Relaxed crystal structures

HgAl2Se4 (Fd-3m), relaxed in r2SCAN+rVV10:
{"group": "Fd-3m", "origin": 2, "cell": {"a": 10.846}, "sites": [["Al", "16c", 0, 0, 0], ["Hg", "8b", 0.375, 0.375, 0.375], ["Se", "32e", 0.236, 0.236, 0.236]]}

HgGa2S4 (Fd-3m), relaxed in r2SCAN:
{"group": "Fd-3m", "origin": 2, "cell": {"a": 10.439}, "sites": [["Ga", "16c", 0, 0, 0], ["Hg", "8b", 0.375, 0.375, 0.375], ["S", "32e", 0.2361, 0.2361, 0.2361]]}
